Relaxed structures: amorphous Si66Al17B17 oxynitride with 32% N

A learned potential made each cell by melting and quenching, and DFT then relaxed it at 0 K.

A cell of the glass, with its volume free (Al7B7N20O43Si26), relaxed in r2SCAN+rVV10:
103
Lattice="10.8622 0 0 0 10.8622 0 0 0 10.8622" pbc="T T T"
O 5.366 0.211 0.196
B 10.601 4.674 0.226
O 6.951 8.953 0.193
O 7.904 0.69 0.445
O 3.464 8.982 0.403
N 9.72 7.528 0.541
N 0.415 3.405 0.555
O 5.355 4.121 0.666
O 4.239 6.496 0.722
Si 10.196 2.16 0.816
O 6.974 6.358 0.822
Si 6.693 10.381 0.78
Si 0.315 8.258 0.977
N 9.491 5.08 1.056
N 1.716 7.061 1.136
O 8.665 2.815 1.233
Si 5.548 5.644 1.163
Si 3.308 7.692 1.338
B 9.475 6.481 1.509
B 8.635 4.147 1.662
Si 8.259 1.142 2.281
N 10.092 1.181 2.291
N 7.184 10.607 2.411
N 0.05 8.976 2.521
O 7.775 4.47 2.664
O 5.521 5.593 2.8
O 3.841 8.094 2.785
N 9.088 6.785 2.855
Al 7.326 6.287 2.999
O 6.456 7.93 3.023
O 7.774 1.971 3.555
Si 9.733 8.15 3.552
Si 7.03 9.425 3.598
Si 0.015 1.312 3.834
O 1.632 1.871 3.905
Si 4.97 8.088 3.925
O 2.379 9.957 3.905
Si 0.895 9.362 3.965
Al 7.537 3.556 4.179
O 8.498 9.1 4.181
O 3.339 4.217 4.258
Al 4.879 5.125 4.44
O 5.615 9.54 4.442
O 0.691 4.253 4.598
Si 2.083 3.373 4.702
O 7.099 5.939 4.71
O 0.111 10.753 4.668
N 0.08 8.095 4.812
Al 2.693 0.443 5.005
O 4.1 1.438 5.017
O 10.105 2.184 4.96
N 5.955 3.616 5.092
N 4.598 6.919 5.071
O 8.85 4.306 5.282
Si 10.338 3.686 5.536
Si 5.266 2.174 5.817
Si 7.925 5.641 6.069
O 2.073 2.694 6.214
O 6.349 1.029 6.284
O 9.053 6.765 6.27
B 4.337 7.494 6.355
Si 10.347 7.776 6.387
O 4.125 8.848 6.54
N 2.137 10.664 6.627
B 6.098 4.032 6.698
Al 0.308 10.589 6.878
O 10.775 3.823 7.085
N 9.909 9.24 7.116
O 5.11 3.127 7.186
N 6.991 4.921 7.217
O 0.582 7.059 7.278
O 4.332 6.711 7.464
O 7.197 9.699 7.502
Si 3.382 9.925 7.518
Si 1.492 3.42 7.571
Si 6.371 0.216 7.697
N 2.273 4.86 7.726
O 10.675 1.082 7.841
Si 8.576 9.084 8.18
N 4.726 0.018 8.3
Si 3.572 5.682 8.377
Al 1.003 6.002 8.485
O 2.613 9.165 8.75
O 7.292 1.095 8.796
O 8.234 7.675 8.892
B 0.081 1.728 9.002
N 1.234 2.637 9.111
O 4.693 4.898 9.211
O 8.959 10.054 9.449
O 2.595 6.577 9.458
Si 8.555 0.695 9.748
Si 4.382 0.722 9.853
O 4.457 2.318 9.857
N 9.976 1.557 10.092
N 0.412 5.477 10.117
O 2.836 0.368 10.274
Si 4.279 3.816 10.341
Si 2.395 9.665 10.261
B 1.487 3.354 10.373
Al 8.002 7.615 10.626
N 2.649 4.174 10.775
Si 1.952 5.804 10.817
O 0.894 9.384 10.785

A cell of the glass, with its volume free (Al6B7N19O41Si25), relaxed in r2SCAN+rVV10:
98
Lattice="10.9739 0 0 0 10.9739 0 0 0 10.9739" pbc="T T T"
N 8.031 5.713 0.23
N 1.484 2.815 0.354
B 2.275 1.513 0.451
Si 10.772 3.102 0.494
Si 2.76 4.062 0.491
O 9.946 1.659 0.639
O 10.568 6.325 0.588
Si 0.025 7.879 0.636
N 7.097 9.323 0.66
O 6.667 3.324 0.781
B 8.363 8.813 1.011
O 5.588 6.123 1.169
N 5.637 0.704 1.283
Al 7.926 4.472 1.551
O 2.14 0.719 1.674
Si 6.212 2.14 1.896
O 0.408 8.74 1.927
Si 5.948 10.094 1.867
N 9.771 3.674 1.988
Si 9.274 1.918 2.143
O 2.965 4.081 2.079
O 8.85 8.388 2.174
N 4.315 9.542 2.181
B 5.861 5.689 2.475
O 7.724 1.962 2.55
Si 3.299 10.786 2.639
O 7.072 5.206 2.844
B 1.469 8.749 2.831
O 5.238 2.926 2.92
O 2.316 7.743 3.021
Al 0.906 0.756 3.051
N 10.026 0.779 3.142
O 9.709 6.127 3.12
Si 4.087 4.027 3.241
O 4.754 5.486 3.285
O 6.813 9.909 3.276
Si 10.261 4.653 3.463
Si 9.274 7.605 3.518
Al 3.964 8.216 3.524
N 1.753 10.098 3.498
O 3.848 0.872 3.745
O 1.262 2.245 3.741
O 0.879 4.754 3.672
O 5.583 7.715 3.846
O 10.489 8.365 4.298
Si 6.738 8.673 4.392
B 9.849 0.992 4.485
O 8.028 7.699 4.49
Si 1.638 3.573 4.565
O 3.255 3.756 4.599
O 9.525 3.972 4.706
B 3.774 0.725 5.129
N 3.654 9.143 5.115
Si 2.167 9.948 5.258
O 2.503 0.537 5.669
N 9.952 1.328 5.718
O 4.849 0.428 5.908
Si 10.527 8.527 5.915
Al 10.288 3.154 6.05
O 0.991 3.574 6.028
N 6.521 9.307 5.982
Si 4.872 9.756 6.165
N 0.909 9.5 6.315
O 9.139 9.179 6.423
O 10.719 6.996 6.514
Si 7.763 9.753 7.118
O 7.971 0.335 7.396
Al 9.519 1.075 7.49
O 4.453 9.163 7.58
N 9.66 2.95 7.801
Si 0.802 9.992 8.024
Si 10.923 7.029 8.121
O 10.915 0.348 8.267
O 1.296 6.31 8.625
N 10.764 8.703 8.57
N 7.761 9.114 8.801
O 2.267 9.921 8.758
B 9.909 3.507 8.939
N 9.505 6.652 9.039
Si 3.735 9.194 9.005
Si 9.228 8.396 9.238
O 3.468 7.624 9.434
N 5.854 1.922 9.482
O 5.99 4.858 9.715
Si 2.184 6.802 9.914
O 6.198 7.421 9.942
Si 6.441 9.026 10.014
N 4.973 9.885 9.967
Si 5.633 3.338 10.19
N 10.146 4.085 10.164
Al 4.936 0.729 10.408
Si 9.493 5.709 10.447
O 3.174 1.09 10.59
Si 6.425 6.051 10.725
O 1.331 7.958 10.703
O 2.363 5.505 10.847
O 4.144 3.592 10.864
O 9.491 8.651 10.962

A cell of the glass, with its volume free (Al7B6N19O41Si25), relaxed in r2SCAN+rVV10:
98
Lattice="10.7858 0 0 0 10.7858 0 0 0 10.7858" pbc="T T T"
O 1.71 1.255 0.141
O 6.816 3.797 0.136
O 5.176 9.712 0.128
Si 3.133 4.326 0.335
O 4.671 4.683 0.416
B 5.974 4.601 0.796
Si 0.105 6.963 0.912
O 5.178 7.253 0.972
N 10.324 5.339 1.195
O 4.624 1.287 1.33
O 10.762 10.442 1.259
Si 1.276 0.59 1.56
O 9.957 8.051 1.617
N 2.356 4.05 1.75
O 6.522 5.535 1.737
O 1.497 6.668 1.751
B 6.213 6.941 1.768
B 9.388 4.967 2.086
Si 1.117 5.117 2.161
O 2.476 10.426 2.153
Si 10.302 9.433 2.441
O 0.883 1.728 2.577
N 6.883 7.818 2.649
Al 5.608 1.562 2.744
O 6.191 3.159 2.812
N 8.773 4.608 3.195
Al 1.766 3.013 3.292
N 6.518 0.037 3.391
O 2.993 8.086 3.387
Si 7.379 9.339 3.42
Al 6.939 4.544 3.478
Si 2.365 9.547 3.545
N 9.04 9.759 3.524
N 0.724 4.487 3.634
N 0.657 9.404 3.745
B 6.728 7.311 4.04
Si 10.031 4.258 4.39
N 6.393 6.008 4.444
O 5.017 1.594 4.639
O 2.588 2.344 4.63
O 9.87 2.712 4.76
Al 2.945 7.051 4.786
N 7.073 8.452 4.866
Si 10.173 9.476 4.904
N 3.188 10.343 4.878
Si 6.265 0.518 4.996
O 3.369 5.398 5.103
Si 3.473 1.218 5.267
O 1.343 7.101 5.517
O 9.97 5.323 5.608
O 4.323 7.884 5.579
O 7.24 4.048 5.689
N 9.653 8.029 5.696
O 7.49 1.329 5.762
Al 9.37 1.473 5.793
Si 4.238 9.42 5.941
O 5.63 10.285 6.044
Si 6.521 5.5 6.064
Si 10.694 6.713 6.078
N 10.262 10.713 6.119
Si 8.008 8.06 6.19
Si 3.627 5.213 6.671
O 3.66 1.232 6.888
Al 7.356 2.799 6.869
O 5.219 4.984 6.9
N 7.387 6.637 7.002
O 9.082 2.508 7.279
O 2.658 4.138 7.365
O 7.735 8.987 7.542
O 3.33 6.576 7.582
N 3.761 9.394 7.609
O 10.696 6.501 7.72
Si 0.057 10.513 7.743
O 1.604 0.16 7.965
Si 3.216 0.162 8.065
Si 4.008 7.842 8.296
O 10.602 9.036 8.305
O 6.563 2.89 8.371
Si 7.275 7.65 8.421
O 10.107 0.746 8.762
Si 9.812 2.324 8.763
Al 1.787 4.071 8.803
O 0.28 3.303 8.893
Si 10.285 7.57 8.87
N 5.656 7.733 9.053
O 8.682 7.401 9.349
N 3.722 0.798 9.594
Si 7.087 2.593 9.861
O 8.707 2.573 9.899
N 3.244 7.805 9.904
O 2.86 3.093 9.992
B 2.105 6.935 10.048
O 2.322 5.427 10.061
N 0.654 7.262 10.129
B 2.746 1.665 10.211
O 6.452 1.169 10.321
Si 4.823 8.183 10.526
Si 5.005 0.527 10.733

A cell of the glass, with its volume free (Al6B6N20O40Si26), relaxed in r2SCAN+rVV10:
98
Lattice="10.7918 0 0 0 10.7918 0 0 0 10.7918" pbc="T T T"
O 9.072 1.72 0.014
N 0.219 9.131 0.039
Si 8.298 0.105 0.081
Si 8.114 3.097 0.126
O 9.095 4.395 0.097
O 4.637 3.251 0.259
B 10.745 7.864 0.256
O 2.474 5.068 0.568
N 10.76 6.602 0.649
Si 9.135 5.897 0.79
Al 2.151 6.722 0.803
Si 1.661 3.739 0.949
O 5.731 6.283 1.109
O 7.377 3.148 1.524
O 1.134 0.526 1.586
N 8.899 10.373 1.562
Al 10.739 10.057 1.663
Si 4.217 3.176 1.837
O 0.437 4.276 1.925
N 2.603 2.688 1.99
O 8.552 5.894 2.335
O 3.4 7.138 2.296
Si 4.846 6.106 2.391
O 4.298 4.628 2.574
O 5.216 2.229 2.685
Si 1.713 1.441 2.76
Si 6.766 2.634 2.937
B 10.66 3.526 2.854
O 0.684 9.112 2.902
O 4.836 8.947 3.046
B 3.635 8.309 3.144
Si 8.251 10.582 3.134
O 0.272 2.233 3.21
N 7.676 1.371 3.498
O 7.321 9.273 3.464
N 9.498 3.798 3.611
Si 8.258 4.997 3.665
N 5.742 6.632 3.718
O 6.924 4.054 3.776
Si 6.098 8.346 3.925
Al 9.376 1.84 4.095
O 2.792 8.681 4.102
N 2.154 0.588 4.241
Si 1.503 9.656 4.183
N 9.638 10.784 4.151
O 0.924 4.345 4.945
N 8.848 5.521 5.244
Si 10.073 4.279 5.256
Si 5.29 6.468 5.404
O 3.669 6.718 5.538
N 6.069 8.059 5.627
N 0.634 9.296 5.616
Si 9.85 10.003 5.601
O 3.781 2.609 5.688
O 9.707 2.605 5.702
Si 2.703 1.355 5.794
O 8.699 8.93 5.897
N 5.522 5.031 6.277
Si 1.435 3.893 6.465
N 1.36 2.156 6.605
B 8.383 5.774 6.624
Si 7.373 8.415 6.67
O 3.459 0.272 6.798
O 9.922 0.302 6.832
Si 4.339 3.798 6.767
Si 2.932 6.356 6.939
O 1.432 6.985 6.926
Si 10.482 1.789 6.998
O 10.684 4.497 6.996
N 2.802 4.653 7.051
Si 1.041 8.546 7.066
O 7.805 6.893 7.161
N 8.372 4.644 7.555
B 3.361 10.082 7.727
B 9.535 3.931 7.808
Al 6.522 4.675 7.813
O 2.295 9.262 7.79
O 7.001 9.45 7.812
N 5.146 3.252 8.124
O 3.812 7.019 8.124
O 10.653 8.747 8.162
N 9.885 2.65 8.324
O 4.299 9.684 8.722
O 0.532 0.466 9.221
Al 6.17 9.656 9.294
Si 10.553 9.856 9.348
Si 4.078 8.009 9.38
N 6.068 5.24 9.522
O 8.993 10.194 9.591
Si 5.519 3.621 9.728
Al 10.664 1.972 9.803
O 6.991 2.829 9.828
N 5.675 8.009 9.917
O 2.884 7.789 10.444
O 6.738 0.005 10.51
O 1.024 2.993 10.506
Si 6.42 6.583 10.452
O 8.054 6.807 10.751

A cell of the glass, with its volume free (Al7B7N20O43Si26), relaxed in r2SCAN+rVV10:
103
Lattice="10.7945 0 0 0 10.7945 0 0 0 10.7945" pbc="T T T"
O 8.622 3.778 0.014
Si 4.719 4.621 0.081
Si 5.445 1.734 0.321
O 3.122 4.612 0.418
O 3.615 7.611 0.482
O 5.521 5.927 0.609
Al 2.309 8.664 0.694
N 0.254 4.611 0.772
N 2.876 10.426 0.864
O 5.616 0.276 0.973
N 5.481 3.312 0.983
O 9.686 9.122 1.158
Si 9.534 4.01 1.303
Si 4.919 7.252 1.326
O 6.024 8.427 1.349
Si 6.681 9.89 1.321
Al 1.894 4.53 1.699
O 0.67 0.6 2.159
O 9.892 2.657 2.2
B 4.842 3.292 2.271
O 8.674 4.966 2.318
N 1.432 8.884 2.324
Si 2.021 10.472 2.309
Si 10.567 8.766 2.533
O 4.375 2.019 2.673
N 1.74 3.004 2.775
O 10.273 7.179 2.778
O 7.239 10.326 2.755
Si 0.422 2.005 2.886
O 4.565 6.916 2.883
N 1.974 5.874 2.971
N 4.162 4.255 3.133
Si 3.214 2.83 3.541
Si 3.574 5.831 3.55
O 2.782 0.072 3.727
Si 0.541 6.35 3.712
Si 8.785 4.877 3.928
N 10.179 9.542 4.126
O 8.276 3.358 4.316
Al 6.885 0.113 4.401
B 9.773 0.107 4.442
N 10.404 5.08 4.403
N 10.775 1.392 4.557
O 7.821 5.779 4.844
N 8.561 0.674 4.872
O 3.882 8.787 4.897
O 5.906 1.51 4.982
O 0.824 7.344 5.019
Si 9.119 2.26 5.081
N 3.166 2.394 5.141
O 3.521 5.992 5.189
Si 3.018 10.124 5.165
Si 0.286 8.804 5.442
O 6.352 9.673 5.454
O 5.899 7.186 5.563
Si 5.238 8.603 5.803
O 1.543 9.794 5.788
Si 4.61 1.683 5.879
Al 10.779 4.607 6.093
Si 6.992 6.213 6.157
Si 0.31 1.612 6.316
B 2.747 5.89 6.279
N 3.892 0.205 6.406
N 10.015 2.947 6.411
N 1.892 4.61 6.53
Si 2.832 3.18 6.587
O 6.099 5.105 6.896
N 10.307 8.645 7.044
N 4.464 2.924 7.163
O 8.07 6.903 7.215
O 1.606 2.154 7.291
N 10.496 0.411 7.356
O 10.507 5.915 7.408
O 2.605 6.68 7.373
O 4.721 8.68 7.37
Si 9.537 7.247 7.787
B 10.384 9.849 7.797
Si 5.685 3.918 7.917
Si 4.313 10.161 7.871
Al 1.409 5.618 8.11
O 8.112 0.53 8.219
O 7.125 3.267 8.219
B 9.48 0.74 8.445
O 5.658 10.719 8.601
Al 0.704 2.329 8.989
O 3.142 10.296 8.978
O 9.727 1.958 9.164
O 0.904 4.088 9.158
O 9.944 10.106 9.178
O 4.971 4.467 9.276
Si 7.033 0.126 9.357
Al 8.116 2.8 9.526
N 9.65 7.598 9.525
O 0.926 6.209 9.764
B 0.259 7.465 9.94
O 1.561 1.364 10.035
O 4.127 1.641 10.193
O 6.877 1.611 10.175
Si 2.913 0.527 10.262
B 0.62 4.904 10.275
O 0.999 8.464 10.341
Si 9.206 9.113 10.395
N 7.646 9.842 10.551

A cell of the glass, with its volume free (Al7B7N20O43Si26), relaxed in r2SCAN+rVV10:
103
Lattice="10.8088 0 0 0 10.8088 0 0 0 10.8088" pbc="T T T"
B 7.014 5.814 0.227
B 5.155 7.285 0.359
B 8.778 1.341 0.496
N 9.728 0.281 0.616
O 5.765 2.215 0.598
Al 4.805 4.866 0.626
O 5.49 8.595 0.63
O 3.316 1.345 0.744
O 4.279 6.535 1.049
N 1.637 7.525 0.974
O 9.465 4.585 1.147
N 6.651 4.84 1.153
Si 4.736 1.345 1.542
O 3.4 4.17 1.585
O 8.384 1.965 1.694
O 0.949 9.975 1.887
Al 7.837 3.784 2.029
Si 2.069 8.842 2.011
Si 5.105 9.375 1.992
O 3.48 9.586 1.989
N 5.804 0.094 2.076
Si 10.479 0.078 2.192
B 1.487 6.782 2.197
O 9.748 7.206 2.396
N 1.07 5.419 2.532
Al 10.041 5.5 2.53
Si 2.266 4.282 2.655
Al 7.189 1.09 2.854
O 0.394 1.463 2.857
O 4.46 2.114 2.974
O 6.686 2.82 3.101
N 9.338 10.087 3.228
N 1.812 7.712 3.284
O 5.354 8.452 3.311
B 5.363 3.059 3.424
Si 9.204 8.358 3.362
O 8.809 4.591 3.512
O 7.646 8.045 3.593
Si 1.682 1.739 3.84
N 2.217 3.304 4.022
O 5.007 4.138 4.096
B 6.387 7.986 4.063
O 7.729 0.861 4.48
N 2.095 0.444 4.77
O 9.979 8.268 4.785
Si 2.151 7.257 4.852
Si 8.867 10.648 4.917
N 3.349 6.093 5.142
Si 8.763 4.531 5.171
Al 3.834 4.341 5.313
N 6.021 7.466 5.349
O 3.266 8.527 5.38
O 10.241 0.373 5.54
O 9.912 3.479 5.579
O 7.319 4.134 5.745
O 9.268 5.975 5.714
Si 4.358 7.294 5.771
O 0.975 6.936 5.909
Al 3.166 10.261 5.935
Si 10.204 7.258 6.008
Si 0.934 0.457 6.096
O 8.244 9.783 6.181
O 0.988 2.003 6.593
O 4.438 0.247 6.805
N 4.757 4.036 6.931
Si 10.59 2.979 6.967
Si 6.341 7.316 7.026
N 1.654 10.092 7.038
Si 6.461 4.288 7.149
O 4.698 7.394 7.354
O 9.817 8.013 7.375
Si 8.612 9.124 7.636
N 6.906 5.847 7.703
O 9.462 2.138 7.782
O 0.374 4.227 7.782
N 7.244 8.258 8.146
O 7.073 3.206 8.223
Si 4.108 0.822 8.3
Si 3.817 3.742 8.346
N 3.077 2.174 8.428
O 2.686 4.943 8.557
Si 1.911 9.796 8.685
O 9.133 10.138 8.796
Si 8.46 2.735 8.897
Si 1.197 4.608 9.148
Si 7.222 6.801 9.13
O 1.747 8.223 9.138
O 3.39 10.352 9.079
O 5.392 1.311 9.238
O 9.253 3.989 9.49
O 0.817 10.645 9.573
N 4.565 3.633 9.935
N 0.292 5.898 9.922
O 8.225 1.721 10.122
B 5.328 2.396 10.105
Si 10.175 10.097 10.06
N 5.954 6.529 10.23
Al 2.755 2.411 10.273
O 1.343 3.428 10.268
Si 0.817 7.515 10.287
Si 9.577 5.24 10.428
N 8.272 6.287 10.364
O 10.333 8.526 10.464
